Relaxed structures from a DFT study of these cases:
- Hf(NO3)4 adsorbed on bare Cu(111)
- the reaction Hf(NO3)4 → HfN4O12* (with its ring open) on bare Cu(111)

They can include metastable forms and reference structures, such as a clean host or a free molecule. Learned potentials proposed many of the starting structures, and made any amorphous part.

A slab (Cu64HfN4O12), relaxed in r2SCAN+rVV10 with the first 32 atoms held:
81
Lattice="10.07 0 0 -5.035 8.7209 0 0 0 27.5" pbc="T T F"
Cu 0 1.454 6
Cu 2.518 1.454 6
Cu 5.035 1.454 6
Cu 7.552 1.454 6
Cu -1.259 3.634 6
Cu 1.259 3.634 6
Cu 3.776 3.634 6
Cu 6.294 3.634 6
Cu -2.518 5.814 6
Cu 0 5.814 6
Cu 2.518 5.814 6
Cu 5.035 5.814 6
Cu -3.776 7.994 6
Cu -1.259 7.994 6
Cu 1.259 7.994 6
Cu 3.776 7.994 6
Cu 1.259 0.727 8.056
Cu 3.776 0.727 8.056
Cu 6.294 0.727 8.056
Cu 8.811 0.727 8.056
Cu 0 2.907 8.056
Cu 2.518 2.907 8.056
Cu 5.035 2.907 8.056
Cu 7.552 2.907 8.056
Cu -1.259 5.087 8.056
Cu 1.259 5.087 8.056
Cu 3.776 5.087 8.056
Cu 6.294 5.087 8.056
Cu -2.518 7.267 8.056
Cu 0 7.267 8.056
Cu 2.518 7.267 8.056
Cu 5.035 7.267 8.056
Cu -1.26 2.192 10.09
Cu 1.243 2.191 10.099
Cu 3.77 2.186 10.097
Cu 6.287 2.182 10.089
Cu 2.51 4.346 10.115
Cu -2.514 4.363 10.084
Cu 0.001 4.376 10.147
Cu 5.022 4.378 10.12
Cu -1.253 6.547 10.126
Cu 1.246 6.532 10.088
Cu 6.278 6.537 10.111
Cu 3.783 6.551 10.084
Cu -2.515 8.706 10.101
Cu -0.025 8.718 10.091
Cu 2.534 8.716 10.1
Cu 5.017 8.715 10.114
Cu 2.498 5.803 12.036
Cu 1.258 8.043 12.044
Cu -0.031 1.44 12.122
Cu 2.494 1.442 12.096
Cu 5.043 1.456 12.116
Cu 7.544 1.465 12.124
Cu -1.287 3.63 12.134
Cu 3.801 3.581 12.137
Cu 6.316 3.635 12.107
Cu -2.544 5.801 12.105
Cu -3.787 8.013 12.117
Cu 1.234 3.586 12.186
Cu 0.005 5.814 12.208
Cu 5.052 5.844 12.192
Cu -1.31 8.03 12.206
Cu 3.761 8.019 12.24
O 3.539 6.423 13.595
N 0.169 6.714 14.032
O 4.169 3.919 14.233
O -0.672 7.636 14.158
O 1.472 3.967 14.267
O 1.112 6.747 14.897
O 4.569 1.94 15.111
O -0.382 3.159 15.146
Hf 2.842 5.469 15.145
N 4.09 3.027 15.209
N 0.594 3.835 15.277
O 4.783 5.962 16.111
O 3.441 3.475 16.196
O 0.931 4.492 16.281
O 2.925 6.604 16.978
N 4.227 6.601 17.08
O 4.813 7.133 17.96

A slab (Cu64HfN4O12), relaxed in r2SCAN+rVV10 with the first 32 atoms held:
81
Lattice="10.07 0 0 -5.035 8.7209 0 0 0 27.5" pbc="T T F"
Cu 0 1.454 6
Cu 2.518 1.454 6
Cu 5.035 1.454 6
Cu 7.552 1.454 6
Cu -1.259 3.634 6
Cu 1.259 3.634 6
Cu 3.776 3.634 6
Cu 6.294 3.634 6
Cu -2.518 5.814 6
Cu 0 5.814 6
Cu 2.518 5.814 6
Cu 5.035 5.814 6
Cu -3.776 7.994 6
Cu -1.259 7.994 6
Cu 1.259 7.994 6
Cu 3.776 7.994 6
Cu 1.259 0.727 8.056
Cu 3.776 0.727 8.056
Cu 6.294 0.727 8.056
Cu 8.811 0.727 8.056
Cu 0 2.907 8.056
Cu 2.518 2.907 8.056
Cu 5.035 2.907 8.056
Cu 7.552 2.907 8.056
Cu -1.259 5.087 8.056
Cu 1.259 5.087 8.056
Cu 3.776 5.087 8.056
Cu 6.294 5.087 8.056
Cu -2.518 7.267 8.056
Cu 0 7.267 8.056
Cu 2.518 7.267 8.056
Cu 5.035 7.267 8.056
Cu 2.528 0.002 10.118
Cu 10.064 0.006 10.089
Cu -1.26 2.202 10.091
Cu 1.257 2.183 10.097
Cu 3.758 2.194 10.115
Cu 6.282 2.195 10.089
Cu -0.024 4.365 10.1
Cu 2.523 4.369 10.1
Cu 5.037 4.351 10.148
Cu 7.545 4.351 10.128
Cu 3.776 6.535 10.09
Cu 6.284 6.537 10.083
Cu -1.264 6.555 10.11
Cu 1.252 6.56 10.116
Cu -0.004 8.711 10.084
Cu 2.495 8.709 10.099
Cu 7.582 1.429 12.044
Cu 5.02 1.476 12.037
Cu -0.015 1.443 12.117
Cu 2.445 1.456 12.136
Cu 1.247 3.657 12.096
Cu -2.529 5.843 12.103
Cu 0.007 5.812 12.117
Cu 2.506 5.847 12.126
Cu 5.03 5.84 12.133
Cu -3.801 7.973 12.105
Cu 3.775 7.994 12.122
Cu 6.277 3.63 12.21
Cu -1.215 3.657 12.208
Cu 3.733 3.679 12.187
Cu -1.256 7.964 12.184
Cu 1.272 7.995 12.247
O 5.051 0.268 13.597
N 6.975 3.041 14.03
O 2.562 0.956 14.235
O -1.876 3.316 14.159
O 3.938 3.278 14.268
O 6.532 2.215 14.903
Hf 4.564 1.344 15.147
O 0.642 1.573 15.119
N 1.825 1.459 15.213
O 4.152 5.289 15.15
N 4.257 4.106 15.28
O -1.004 8.131 16.104
O 2.536 1.804 16.2
O 4.661 3.487 16.283
O 5.492 0.713 16.989
N -0.191 8.305 17.086
O -0.032 7.537 17.973

A slab (Cu64HfN4O12), relaxed in r2SCAN+rVV10 with the first 32 atoms held:
81
Lattice="10.07 0 0 -5.035 8.7209 0 0 0 27.5" pbc="T T F"
Cu 0 1.454 6
Cu 2.518 1.454 6
Cu 5.035 1.454 6
Cu 7.552 1.454 6
Cu -1.259 3.634 6
Cu 1.259 3.634 6
Cu 3.776 3.634 6
Cu 6.294 3.634 6
Cu -2.518 5.814 6
Cu 0 5.814 6
Cu 2.518 5.814 6
Cu 5.035 5.814 6
Cu -3.776 7.994 6
Cu -1.259 7.994 6
Cu 1.259 7.994 6
Cu 3.776 7.994 6
Cu 1.259 0.727 8.056
Cu 3.776 0.727 8.056
Cu 6.294 0.727 8.056
Cu 8.811 0.727 8.056
Cu 0 2.907 8.056
Cu 2.518 2.907 8.056
Cu 5.035 2.907 8.056
Cu 7.552 2.907 8.056
Cu -1.259 5.087 8.056
Cu 1.259 5.087 8.056
Cu 3.776 5.087 8.056
Cu 6.294 5.087 8.056
Cu -2.518 7.267 8.056
Cu 0 7.267 8.056
Cu 2.518 7.267 8.056
Cu 5.035 7.267 8.056
Cu 2.514 0.004 10.093
Cu 5.026 0.009 10.091
Cu 7.555 0.002 10.082
Cu -1.264 2.19 10.102
Cu 1.257 2.196 10.113
Cu 3.771 2.186 10.095
Cu 6.289 2.188 10.099
Cu -2.514 4.37 10.137
Cu -0.003 4.353 10.077
Cu 2.499 4.372 10.139
Cu 5.034 4.363 10.095
Cu -3.77 6.535 10.112
Cu -1.275 6.544 10.111
Cu 1.257 6.542 10.101
Cu 3.757 6.536 10.113
Cu 5.032 8.72 10.081
Cu -0.001 1.41 12.114
Cu 2.524 1.45 12.133
Cu 7.54 1.444 12.122
Cu 5.029 1.468 12.132
Cu -1.283 3.569 12.148
Cu 3.784 3.626 12.124
Cu -0.014 5.848 12.052
Cu 5.022 5.813 12.112
Cu -3.785 8.014 12.119
Cu -1.26 8.029 12.13
Cu 1.262 8.034 12.086
Cu 3.781 8.012 12.13
Cu 1.284 3.585 12.199
Cu 6.271 3.621 12.151
Cu -2.571 5.848 12.215
Cu 2.548 5.846 12.208
O -0.038 4.425 13.442
O 1.982 5.804 14.249
O -2.243 5.616 14.264
O -0.224 7.423 14.549
N 7.353 4.514 14.751
Hf -0.031 5.299 15.24
O 3.529 7.038 15.211
N 2.484 6.465 15.268
O -1.891 3.99 15.518
O 3.578 0.161 15.629
N -0.983 7.794 15.557
O 1.156 3.559 15.794
O 1.713 6.417 16.271
O -1.155 6.859 16.406
N 0.814 3.567 17.055
O 0.012 4.531 17.329
O 1.207 2.771 17.84

A slab (Cu64HfN4O12), relaxed in r2SCAN+rVV10 with the first 32 atoms held:
81
Lattice="10.07 0 0 -5.035 8.7209 0 0 0 27.5" pbc="T T F"
Cu 0 1.454 6
Cu 2.518 1.454 6
Cu 5.035 1.454 6
Cu 7.552 1.454 6
Cu -1.259 3.634 6
Cu 1.259 3.634 6
Cu 3.776 3.634 6
Cu 6.294 3.634 6
Cu -2.518 5.814 6
Cu 0 5.814 6
Cu 2.518 5.814 6
Cu 5.035 5.814 6
Cu -3.776 7.994 6
Cu -1.259 7.994 6
Cu 1.259 7.994 6
Cu 3.776 7.994 6
Cu 1.259 0.727 8.056
Cu 3.776 0.727 8.056
Cu 6.294 0.727 8.056
Cu 8.811 0.727 8.056
Cu 0 2.907 8.056
Cu 2.518 2.907 8.056
Cu 5.035 2.907 8.056
Cu 7.552 2.907 8.056
Cu -1.259 5.087 8.056
Cu 1.259 5.087 8.056
Cu 3.776 5.087 8.056
Cu 6.294 5.087 8.056
Cu -2.518 7.267 8.056
Cu 0 7.267 8.056
Cu 2.518 7.267 8.056
Cu 5.035 7.267 8.056
Cu 2.509 0.006 10.085
Cu 5.039 0.008 10.118
Cu 10.056 0.005 10.117
Cu -1.248 2.175 10.107
Cu 1.254 2.186 10.088
Cu 3.771 2.195 10.081
Cu 6.278 2.19 10.088
Cu -0.033 4.345 10.125
Cu 7.551 4.343 10.121
Cu 2.509 4.375 10.077
Cu 5.055 4.357 10.122
Cu -1.263 6.535 10.087
Cu 1.247 6.545 10.109
Cu 6.288 6.539 10.087
Cu 3.772 6.562 10.121
Cu 2.51 8.705 10.12
Cu 7.516 1.397 12.029
Cu 0.094 1.457 12.137
Cu 2.531 1.454 12.093
Cu 4.965 1.468 12.112
Cu 1.269 3.667 12.11
Cu 3.744 3.678 12.101
Cu -2.523 5.828 12.119
Cu -0.03 5.786 12.127
Cu 2.513 5.82 12.131
Cu 5.03 5.83 12.132
Cu -3.755 7.968 12.112
Cu -1.292 7.973 12.103
Cu -1.255 3.621 12.239
Cu 6.263 3.683 12.208
Cu 1.206 7.948 12.179
Cu 3.799 7.998 12.228
O 7.46 2.647 13.522
O 8.613 0.201 14.185
O 0.207 1.596 14.201
O 5.012 2.052 14.227
O 1.007 8.328 14.304
N 9.265 1.192 14.768
Hf 6.979 1.5 15.106
O 3.065 1.561 15.13
N 4.253 1.618 15.219
O 1.291 6.335 15.198
N 1.437 7.519 15.272
O 6.76 3.502 16.013
O 4.95 1.274 16.216
O 1.999 8.147 16.201
O 7.607 1.9 17.158
N 7.255 3.147 17.154
O 7.379 3.873 18.082

A slab (Cu64HfN4O12), relaxed in r2SCAN+rVV10 with the first 32 atoms held:
81
Lattice="10.07 0 0 -5.035 8.7209 0 0 0 27.5" pbc="T T F"
Cu 0 1.454 6
Cu 2.518 1.454 6
Cu 5.035 1.454 6
Cu 7.552 1.454 6
Cu -1.259 3.634 6
Cu 1.259 3.634 6
Cu 3.776 3.634 6
Cu 6.294 3.634 6
Cu -2.518 5.814 6
Cu 0 5.814 6
Cu 2.518 5.814 6
Cu 5.035 5.814 6
Cu -3.776 7.994 6
Cu -1.259 7.994 6
Cu 1.259 7.994 6
Cu 3.776 7.994 6
Cu 1.259 0.727 8.056
Cu 3.776 0.727 8.056
Cu 6.294 0.727 8.056
Cu 8.811 0.727 8.056
Cu 0 2.907 8.056
Cu 2.518 2.907 8.056
Cu 5.035 2.907 8.056
Cu 7.552 2.907 8.056
Cu -1.259 5.087 8.056
Cu 1.259 5.087 8.056
Cu 3.776 5.087 8.056
Cu 6.294 5.087 8.056
Cu -2.518 7.267 8.056
Cu 0 7.267 8.056
Cu 2.518 7.267 8.056
Cu 5.035 7.267 8.056
Cu 7.554 0.003 10.105
Cu 1.254 2.179 10.074
Cu 3.761 2.189 10.067
Cu 6.297 2.181 10.099
Cu 8.799 2.179 10.095
Cu -0.008 4.376 10.107
Cu 2.512 4.373 10.104
Cu 5.034 4.362 10.112
Cu 7.54 4.374 10.129
Cu 1.251 6.541 10.074
Cu 3.769 6.539 10.128
Cu 6.293 6.532 10.117
Cu -2.501 8.71 10.113
Cu -0.018 8.71 10.094
Cu 5.023 8.717 10.089
Cu -1.261 6.543 10.159
Cu 0.006 1.465 12.109
Cu 2.501 1.467 12.122
Cu 4.989 1.478 12.058
Cu -1.253 3.623 12.114
Cu 1.252 3.59 12.111
Cu 3.757 3.618 12.121
Cu 2.516 5.772 12.143
Cu -3.79 8.019 12.08
Cu 1.235 8.06 12.063
Cu 7.559 1.47 12.16
Cu 6.275 3.61 12.157
Cu -2.555 5.771 12.199
Cu 0.022 5.768 12.164
Cu 5.027 5.783 12.17
Cu 3.822 8.012 12.152
Cu -1.277 8.04 12.251
O 1.34 6.715 13.488
N -1.386 7.205 14.104
O -2.309 6.368 14.202
O 7.238 1.104 14.418
O 3.665 7.729 14.388
O 4.811 5.863 14.521
O 6.132 2.968 14.788
N 6.251 1.786 14.944
N 3.866 6.538 14.863
O -0.632 7.284 15.117
Hf 1.492 7.824 15.133
O 5.397 1.027 15.509
O 2.936 6.129 15.622
O 2.663 8.579 16.893
O 0.953 7.301 17.162
N 1.918 7.96 17.74
O 2.075 7.982 18.914

A slab (Cu64HfN4O12), relaxed in r2SCAN+rVV10 with the first 32 atoms held:
81
Lattice="10.07 0 0 -5.035 8.7209 0 0 0 27.5" pbc="T T F"
Cu 0 1.454 6
Cu 2.518 1.454 6
Cu 5.035 1.454 6
Cu 7.552 1.454 6
Cu -1.259 3.634 6
Cu 1.259 3.634 6
Cu 3.776 3.634 6
Cu 6.294 3.634 6
Cu -2.518 5.814 6
Cu 0 5.814 6
Cu 2.518 5.814 6
Cu 5.035 5.814 6
Cu -3.776 7.994 6
Cu -1.259 7.994 6
Cu 1.259 7.994 6
Cu 3.776 7.994 6
Cu 1.259 0.727 8.056
Cu 3.776 0.727 8.056
Cu 6.294 0.727 8.056
Cu 8.811 0.727 8.056
Cu 0 2.907 8.056
Cu 2.518 2.907 8.056
Cu 5.035 2.907 8.056
Cu 7.552 2.907 8.056
Cu -1.259 5.087 8.056
Cu 1.259 5.087 8.056
Cu 3.776 5.087 8.056
Cu 6.294 5.087 8.056
Cu -2.518 7.267 8.056
Cu 0 7.267 8.056
Cu 2.518 7.267 8.056
Cu 5.035 7.267 8.056
Cu 5.019 0.009 10.107
Cu 7.563 0.006 10.101
Cu 10.056 0.002 10.119
Cu 1.251 2.177 10.084
Cu 3.786 2.176 10.122
Cu 6.285 2.177 10.096
Cu 8.799 2.176 10.118
Cu -0.001 4.357 10.078
Cu 2.509 4.359 10.086
Cu 5.025 4.363 10.088
Cu 7.549 4.362 10.09
Cu 1.255 6.547 10.091
Cu 6.287 6.542 10.098
Cu -1.265 6.557 10.117
Cu 3.767 6.559 10.124
Cu -2.511 8.718 10.113
Cu 0.014 1.474 12.15
Cu 2.491 1.469 12.119
Cu 7.59 1.525 12.14
Cu 1.251 3.626 12.127
Cu 3.758 3.649 12.133
Cu -1.257 3.655 12.122
Cu 6.282 3.678 12.108
Cu -2.535 5.803 12.138
Cu -0.013 5.775 12.094
Cu 2.507 5.777 12.124
Cu 5.032 5.799 12.128
Cu 1.261 7.93 12.058
Cu -3.777 7.99 12.116
Cu 4.976 1.513 12.183
Cu -1.301 7.974 12.201
Cu 3.811 7.97 12.212
O 6.312 0.678 13.392
O -0.767 8.09 14.247
O 3.469 8.21 14.26
O 1.392 6.444 14.598
N 8.986 0.596 14.727
O -2.338 6.911 15.238
Hf 1.249 8.584 15.226
N -1.285 7.47 15.282
O 8.158 1.149 15.474
N 2.156 6.09 15.606
O 5.144 1.649 15.724
O 2.619 5 15.704
O -0.518 7.541 16.289
O 2.349 7.047 16.428
N 5.482 1.669 16.987
O 6.255 0.692 17.293
O 5.111 2.501 17.745

A slab (Cu64HfN4O12), relaxed in r2SCAN+rVV10 with the first 32 atoms held:
81
Lattice="10.07 0 0 -5.035 8.7209 0 0 0 27.5" pbc="T T F"
Cu 0 1.454 6
Cu 2.518 1.454 6
Cu 5.035 1.454 6
Cu 7.552 1.454 6
Cu -1.259 3.634 6
Cu 1.259 3.634 6
Cu 3.776 3.634 6
Cu 6.294 3.634 6
Cu -2.518 5.814 6
Cu 0 5.814 6
Cu 2.518 5.814 6
Cu 5.035 5.814 6
Cu -3.776 7.994 6
Cu -1.259 7.994 6
Cu 1.259 7.994 6
Cu 3.776 7.994 6
Cu 1.259 0.727 8.056
Cu 3.776 0.727 8.056
Cu 6.294 0.727 8.056
Cu 8.811 0.727 8.056
Cu 0 2.907 8.056
Cu 2.518 2.907 8.056
Cu 5.035 2.907 8.056
Cu 7.552 2.907 8.056
Cu -1.259 5.087 8.056
Cu 1.259 5.087 8.056
Cu 3.776 5.087 8.056
Cu 6.294 5.087 8.056
Cu -2.518 7.267 8.056
Cu 0 7.267 8.056
Cu 2.518 7.267 8.056
Cu 5.035 7.267 8.056
Cu 2.51 0.008 10.088
Cu 5.033 0.009 10.096
Cu 10.05 0 10.124
Cu 1.255 2.188 10.087
Cu 3.785 2.174 10.123
Cu 6.278 2.19 10.107
Cu 8.804 2.181 10.092
Cu 0.002 4.363 10.078
Cu 2.517 4.368 10.085
Cu 5.041 4.356 10.114
Cu 7.534 4.358 10.117
Cu -1.262 6.543 10.09
Cu 6.288 6.546 10.098
Cu 1.257 6.553 10.117
Cu 3.768 6.552 10.12
Cu 2.517 8.708 10.099
Cu 0.025 1.481 12.128
Cu 2.495 1.462 12.133
Cu 7.609 1.482 12.053
Cu 1.262 3.645 12.126
Cu 3.751 3.648 12.121
Cu -1.233 3.665 12.094
Cu -2.517 5.835 12.137
Cu -0.018 5.802 12.121
Cu 5.039 5.816 12.118
Cu 1.215 7.924 12.137
Cu -3.766 8.004 12.128
Cu -1.303 7.982 12.108
Cu 4.956 1.474 12.187
Cu 6.29 3.679 12.203
Cu 2.509 5.792 12.151
Cu 3.815 7.977 12.207
O 6.353 0.73 13.392
O 6.483 3.149 14.247
O 3.441 8.141 14.257
O -1.074 2.087 14.574
N 2.72 7.168 14.717
Hf 7.067 1.154 15.22
O 6.716 5.097 15.243
N 6.768 3.906 15.282
O 1.829 7.608 15.467
N -0.383 1.614 15.588
O 4.959 1.255 15.749
O 0.791 1.765 15.686
O 7.107 3.206 16.282
O 8.957 0.973 16.415
N 5.128 0.952 17.009
O 6.365 0.771 17.296
O 4.235 0.858 17.781

A slab (Cu64HfN4O12), relaxed in r2SCAN+rVV10 with the first 32 atoms held:
81
Lattice="10.07 0 0 -5.035 8.7209 0 0 0 27.5" pbc="T T F"
Cu 0 1.454 6
Cu 2.518 1.454 6
Cu 5.035 1.454 6
Cu 7.552 1.454 6
Cu -1.259 3.634 6
Cu 1.259 3.634 6
Cu 3.776 3.634 6
Cu 6.294 3.634 6
Cu -2.518 5.814 6
Cu 0 5.814 6
Cu 2.518 5.814 6
Cu 5.035 5.814 6
Cu -3.776 7.994 6
Cu -1.259 7.994 6
Cu 1.259 7.994 6
Cu 3.776 7.994 6
Cu 1.259 0.727 8.056
Cu 3.776 0.727 8.056
Cu 6.294 0.727 8.056
Cu 8.811 0.727 8.056
Cu 0 2.907 8.056
Cu 2.518 2.907 8.056
Cu 5.035 2.907 8.056
Cu 7.552 2.907 8.056
Cu -1.259 5.087 8.056
Cu 1.259 5.087 8.056
Cu 3.776 5.087 8.056
Cu 6.294 5.087 8.056
Cu -2.518 7.267 8.056
Cu 0 7.267 8.056
Cu 2.518 7.267 8.056
Cu 5.035 7.267 8.056
Cu -0.007 0.012 10.096
Cu 2.516 0.012 10.092
Cu 5.042 0.012 10.072
Cu 7.562 0.001 10.122
Cu 1.254 2.176 10.123
Cu 3.773 2.182 10.102
Cu 6.29 2.196 10.122
Cu 8.799 2.176 10.109
Cu -0.003 4.365 10.084
Cu 2.518 4.364 10.081
Cu 5.042 4.378 10.136
Cu 7.535 4.371 10.127
Cu -1.285 6.523 10.112
Cu 1.251 6.548 10.083
Cu 3.779 6.545 10.09
Cu 6.294 6.533 10.109
Cu 5.018 1.441 12.142
Cu -1.231 3.647 12.083
Cu 3.753 3.643 12.113
Cu 1.261 3.66 12.119
Cu 0.011 5.817 12.128
Cu 2.481 5.804 12.103
Cu -3.694 8.043 12.064
Cu -1.217 7.992 12.066
Cu 1.244 7.985 12.119
Cu 3.725 8.001 12.138
Cu 7.521 1.448 12.164
Cu -0.015 1.505 12.156
Cu 2.527 1.483 12.169
Cu 6.273 3.594 12.191
Cu -2.481 5.842 12.24
Cu 4.99 5.806 12.165
O 5.138 7.426 13.451
N 6.934 5.31 14.089
O 6.722 4.081 14.191
O 2.346 1.003 14.447
O -0.201 1.214 14.393
O 7.68 1.281 14.529
N 8.734 0.789 14.86
O 4.506 0.976 14.854
N 3.424 0.484 14.98
O 6.588 5.992 15.099
Hf -4.07 8.097 15.126
O -1.849 8.074 15.524
O 3.806 8.483 15.599
O 1.011 0.75 16.899
O 5.8 7.349 17.146
N -4.193 8.508 17.736
O -4.265 8.645 18.911

A slab (Cu64HfN4O12), relaxed in r2SCAN+rVV10 with the first 32 atoms held:
81
Lattice="10.07 0 0 -5.035 8.7209 0 0 0 27.5" pbc="T T F"
Cu 0 1.454 6
Cu 2.518 1.454 6
Cu 5.035 1.454 6
Cu 7.552 1.454 6
Cu -1.259 3.634 6
Cu 1.259 3.634 6
Cu 3.776 3.634 6
Cu 6.294 3.634 6
Cu -2.518 5.814 6
Cu 0 5.814 6
Cu 2.518 5.814 6
Cu 5.035 5.814 6
Cu -3.776 7.994 6
Cu -1.259 7.994 6
Cu 1.259 7.994 6
Cu 3.776 7.994 6
Cu 1.259 0.727 8.056
Cu 3.776 0.727 8.056
Cu 6.294 0.727 8.056
Cu 8.811 0.727 8.056
Cu 0 2.907 8.056
Cu 2.518 2.907 8.056
Cu 5.035 2.907 8.056
Cu 7.552 2.907 8.056
Cu -1.259 5.087 8.056
Cu 1.259 5.087 8.056
Cu 3.776 5.087 8.056
Cu 6.294 5.087 8.056
Cu -2.518 7.267 8.056
Cu 0 7.267 8.056
Cu 2.518 7.267 8.056
Cu 5.035 7.267 8.056
Cu 2.515 0.011 10.081
Cu 7.543 0.006 10.107
Cu 10.059 0.005 10.116
Cu 1.245 2.178 10.112
Cu 3.762 2.194 10.086
Cu 6.287 2.182 10.086
Cu 8.811 2.171 10.126
Cu -2.519 4.366 10.086
Cu 0.002 4.367 10.08
Cu 2.513 4.391 10.128
Cu 5.024 4.365 10.106
Cu -1.262 6.55 10.084
Cu 3.78 6.53 10.116
Cu 6.276 6.532 10.11
Cu 1.266 6.551 10.108
Cu 0.013 8.712 10.116
Cu 2.515 1.454 12.139
Cu 4.991 1.47 12.093
Cu 7.524 1.508 12.124
Cu 1.246 3.649 12.123
Cu 3.745 3.612 12.132
Cu 6.321 3.641 12.085
Cu -1.245 3.662 12.109
Cu -2.491 5.822 12.122
Cu -0.031 5.808 12.109
Cu -3.74 7.99 12.097
Cu -1.277 8 12.128
Cu 3.819 8.003 12.089
Cu 0.02 1.472 12.201
Cu 2.486 5.804 12.2
Cu 5.089 5.805 12.191
Cu 1.183 8.01 12.183
O 2.558 7.433 13.548
O 4.669 4.89 14.023
O 7.12 1.267 14.217
O -0.282 0.907 14.308
N 4.338 5.523 15.038
O 4.674 6.761 14.989
O 6.943 3.281 15.082
O 1.645 1.426 15.244
N 7.278 2.141 15.19
Hf 3.2 8.304 15.198
N 0.583 0.892 15.329
O 1.144 8.056 15.965
O 7.839 1.622 16.202
O 0.136 0.255 16.312
N 1.527 7.458 17.044
O 2.821 7.318 17.086
O 0.796 7.075 17.891

A slab (Cu64HfN4O12), relaxed in r2SCAN+rVV10 with the first 32 atoms held:
81
Lattice="10.07 0 0 -5.035 8.7209 0 0 0 27.5" pbc="T T F"
Cu 0 1.454 6
Cu 2.518 1.454 6
Cu 5.035 1.454 6
Cu 7.552 1.454 6
Cu -1.259 3.634 6
Cu 1.259 3.634 6
Cu 3.776 3.634 6
Cu 6.294 3.634 6
Cu -2.518 5.814 6
Cu 0 5.814 6
Cu 2.518 5.814 6
Cu 5.035 5.814 6
Cu -3.776 7.994 6
Cu -1.259 7.994 6
Cu 1.259 7.994 6
Cu 3.776 7.994 6
Cu 1.259 0.727 8.056
Cu 3.776 0.727 8.056
Cu 6.294 0.727 8.056
Cu 8.811 0.727 8.056
Cu 0 2.907 8.056
Cu 2.518 2.907 8.056
Cu 5.035 2.907 8.056
Cu 7.552 2.907 8.056
Cu -1.259 5.087 8.056
Cu 1.259 5.087 8.056
Cu 3.776 5.087 8.056
Cu 6.294 5.087 8.056
Cu -2.518 7.267 8.056
Cu 0 7.267 8.056
Cu 2.518 7.267 8.056
Cu 5.035 7.267 8.056
Cu -0.001 0.019 10.12
Cu 2.527 0.004 10.131
Cu 7.54 0.01 10.116
Cu 1.237 2.17 10.132
Cu 3.766 2.184 10.091
Cu 6.299 2.184 10.109
Cu 8.802 2.17 10.127
Cu -0.006 4.359 10.078
Cu 2.508 4.358 10.081
Cu 5.03 4.363 10.097
Cu 7.542 4.366 10.089
Cu 1.259 6.548 10.103
Cu 3.774 6.538 10.085
Cu -1.262 6.555 10.109
Cu 6.286 6.552 10.1
Cu 0.002 8.715 10.079
Cu 4.988 1.499 12.058
Cu -1.273 3.677 12.094
Cu 1.251 3.652 12.123
Cu 3.753 3.659 12.111
Cu 6.285 3.674 12.13
Cu -2.527 5.826 12.134
Cu -0.005 5.775 12.114
Cu 2.526 5.792 12.128
Cu 5.032 5.823 12.134
Cu 3.787 7.953 12.089
Cu 0.005 1.463 12.238
Cu 2.483 1.48 12.164
Cu 7.522 1.462 12.174
Cu 1.296 7.915 12.16
Cu -3.777 7.989 12.157
Cu -1.269 7.967 12.172
O 5.153 0.102 13.449
N 7.996 1.362 14.103
O -0.852 1.502 14.277
O 5.207 2.844 14.455
O 3.007 1.247 14.743
O -3.581 8.436 14.955
N 2.553 0.124 15.195
O 7.308 1.205 15.16
Hf 5.168 0.734 15.304
N 4.965 3.413 15.608
O 1.067 7.473 15.607
O 4.838 4.586 15.737
O -1.601 8.184 15.856
O 4.881 2.557 16.56
N 1.232 7.63 16.881
O 5.83 0.057 17.289
O 1.729 6.819 17.59

A slab (Cu64HfN4O12), relaxed in r2SCAN+rVV10 with the first 32 atoms held:
81
Lattice="10.07 0 0 -5.035 8.7209 0 0 0 27.5" pbc="T T F"
Cu 0 1.454 6
Cu 2.518 1.454 6
Cu 5.035 1.454 6
Cu 7.553 1.454 6
Cu -1.259 3.634 6
Cu 1.259 3.634 6
Cu 3.776 3.634 6
Cu 6.294 3.634 6
Cu -2.517 5.814 6
Cu 0 5.814 6
Cu 2.517 5.814 6
Cu 5.035 5.814 6
Cu -3.776 7.994 6
Cu -1.259 7.994 6
Cu 1.259 7.994 6
Cu 3.776 7.994 6
Cu 1.259 0.727 8.055
Cu 3.776 0.727 8.055
Cu 6.294 0.727 8.055
Cu 8.811 0.727 8.055
Cu 0 2.907 8.055
Cu 2.517 2.907 8.055
Cu 5.035 2.907 8.055
Cu 7.552 2.907 8.055
Cu -1.259 5.087 8.055
Cu 1.259 5.087 8.055
Cu 3.776 5.087 8.055
Cu 6.294 5.087 8.055
Cu -2.518 7.267 8.055
Cu 0 7.267 8.055
Cu 2.518 7.267 8.055
Cu 5.035 7.267 8.055
Cu 5.032 0.032 10.141
Cu 7.549 0.005 10.094
Cu -1.265 2.193 10.095
Cu 1.261 2.19 10.093
Cu 3.79 2.169 10.125
Cu 6.283 2.178 10.118
Cu -0.02 4.363 10.113
Cu 2.507 4.361 10.084
Cu 5.036 4.358 10.126
Cu 7.55 4.357 10.096
Cu 3.782 6.528 10.092
Cu 6.274 6.534 10.117
Cu -1.261 6.554 10.081
Cu 1.247 6.55 10.072
Cu -2.527 8.717 10.097
Cu 5.03 8.718 10.091
Cu 0.024 1.434 12.094
Cu 2.493 1.431 12.119
Cu 7.587 1.354 12.1
Cu 1.232 3.643 12.13
Cu 3.71 3.635 12.095
Cu 6.271 3.686 12.118
Cu -0.006 5.845 12.121
Cu 2.487 5.831 12.082
Cu -2.501 5.851 12.093
Cu -1.27 7.999 12.137
Cu 1.251 7.971 12.125
Cu 3.779 7.97 12.103
Cu -1.211 3.676 12.17
Cu 5.008 5.819 12.201
Cu -3.784 7.992 12.151
Cu 5.012 1.449 12.29
O 7.457 2.751 13.472
O 5.386 2.158 14.22
O 4.957 5.305 14.337
O 3.034 3.205 14.443
N 6.81 2.195 14.63
O 1.109 4.203 14.742
O 5.816 7.211 15.029
N 2.233 3.998 15.108
N 5.455 6.1 15.268
O 6.797 3.187 15.577
Hf 4.808 3.504 15.724
O 2.787 4.539 16.114
O 5.513 5.531 16.398
O 3.943 1.796 16.765
O 4.892 3.352 17.903
N 4.266 2.222 17.951
O 4.016 1.64 18.95
